Relaxed surfaces of BaCONI (Pnma)

Miller indices refer to the conventional cell with roughly a = 8.5 Å, b = 4.7 Å, c = 11.6 Å. A slab's termination, or an adsorbate's site, needn't be the most stable one. Unless it was free, the lattice is the bulk crystal's, which may come from another functional.

A (111) slab (12 Ba, 12 C, 12 I, 12 N and 12 O atoms), relaxed in r2SCAN:
60
Lattice="9.7596 0 0 2.2173 12.632 0 0 0 28.4141" pbc="T T F"
O 8.85 3.299 8.207
N 8.133 1.013 8.327
C 8.487 2.142 8.267
N 1.454 6.989 8.733
C 1.939 8.007 9.073
I 4.669 12.046 9.261
O 2.463 9.061 9.423
Ba 9.352 5.373 9.755
Ba 10.939 11.602 9.829
I 8.296 8.884 10.201
I 5.817 5.121 10.35
Ba 3.405 2.384 11.025
O 2.193 4.898 10.974
Ba 4.773 8.754 10.953
C 2.569 5.916 11.518
I 9.684 2.113 11.615
N 8.98 12.255 11.722
C 6.372 0.733 11.852
O 5.957 1.867 11.977
N 2.919 6.914 12.055
O 6.018 10.766 12.431
N 9.057 5.714 12.495
C 5.661 11.901 12.647
N 3.116 0.385 12.88
C 9.436 6.721 12.994
I 2.405 10.535 13.076
O 9.838 7.738 13.511
Ba 7.194 3.962 13.569
Ba 8.549 10.228 13.577
I 6.11 7.499 14.117
I 3.65 3.809 14.297
Ba 1.21 1.08 14.837
Ba 2.566 7.346 14.845
O 9.682 3.57 14.903
I 7.354 0.773 15.338
C 10.084 4.587 15.421
N 6.644 10.923 15.534
C 6.316 12.039 15.767
N 10.462 5.594 15.919
O 3.742 0.543 15.984
N 6.84 4.394 16.359
O 3.803 9.441 16.437
C 3.387 10.575 16.562
N 2.996 11.685 16.693
I 9.835 9.195 16.799
C 7.191 5.392 16.897
O 7.567 6.41 17.44
Ba 6.354 8.924 17.39
Ba 4.987 2.554 17.462
I 3.942 6.187 18.064
I 1.463 2.424 18.213
Ba 10.797 12.338 18.585
Ba 10.167 5.935 18.659
O 7.297 2.247 18.991
I 7.308 11.894 19.153
C 7.821 3.301 19.341
N 8.305 4.319 19.681
C 11.032 9.166 20.147
N 11.386 10.295 20.087
O 10.669 8.01 20.207

A (210) slab (16 Ba, 16 C, 16 I, 16 N and 16 O atoms), relaxed in r2SCAN:
80
Lattice="11.9517 0 0 0 12.6558 0 0 0 26.6794" pbc="T T F"
O 1.786 3.175 8.198
I 7.786 3.242 8.227
O 4.19 9.503 8.198
I 10.142 9.57 8.227
Ba 10.199 0.487 8.271
Ba 7.729 6.815 8.271
N 5.52 0.256 8.465
C 0.646 2.994 8.515
N 0.455 6.584 8.465
C 5.33 9.322 8.515
C 11.301 6.243 8.679
C 6.627 12.571 8.679
N 11.46 2.803 8.825
I 4.363 5.918 8.799
N 6.468 9.131 8.825
I 1.613 12.245 8.799
O 10.155 5.87 8.906
O 7.773 12.198 8.906
Ba 4.125 2.353 9.325
Ba 1.851 8.681 9.325
Ba 10.195 3.984 11.008
Ba 7.732 10.312 11.008
O 4.21 0.43 11.408
O 1.766 6.758 11.408
N 5.491 3.468 11.516
N 0.484 9.796 11.516
C 5.354 0.177 11.711
I 10.225 0.327 11.653
C 0.622 6.505 11.711
I 7.703 6.655 11.653
C 6.622 3.225 11.782
C 11.305 9.553 11.782
I 1.705 3.067 11.997
N 11.448 6.269 12.003
I 4.271 9.395 11.997
N 6.48 12.597 12.003
O 7.768 2.965 12.076
O 10.16 9.293 12.076
Ba 4.188 5.761 12.439
Ba 1.788 12.089 12.439
Ba 7.763 1.078 14.241
Ba 10.164 7.406 14.241
O 4.184 3.874 14.604
O 1.792 10.202 14.604
N 0.504 0.57 14.677
I 10.246 3.772 14.683
N 5.472 6.898 14.677
I 7.681 10.1 14.683
C 5.33 3.615 14.897
C 0.646 9.943 14.897
I 4.249 0.184 15.027
C 11.33 0.334 14.969
I 1.727 6.512 15.027
C 6.598 6.662 14.969
N 6.46 3.372 15.164
N 11.467 9.7 15.164
O 10.186 0.082 15.271
O 7.742 6.41 15.271
Ba 1.756 2.856 15.671
Ba 4.22 9.184 15.671
Ba 7.826 4.486 17.354
Ba 10.101 10.814 17.354
O 1.797 0.969 17.773
O 4.179 7.297 17.773
I 7.589 0.922 17.88
N 0.492 4.036 17.855
I 10.339 7.25 17.88
N 5.484 10.364 17.855
C 0.651 0.596 18.001
C 5.325 6.924 18.001
N 11.496 0.256 18.214
C 11.306 3.846 18.164
N 6.431 6.584 18.214
C 6.621 10.173 18.164
Ba 4.223 0.024 18.408
Ba 1.753 6.352 18.408
I 4.166 3.597 18.452
O 10.166 3.664 18.481
I 1.81 9.925 18.452
O 7.762 9.992 18.481
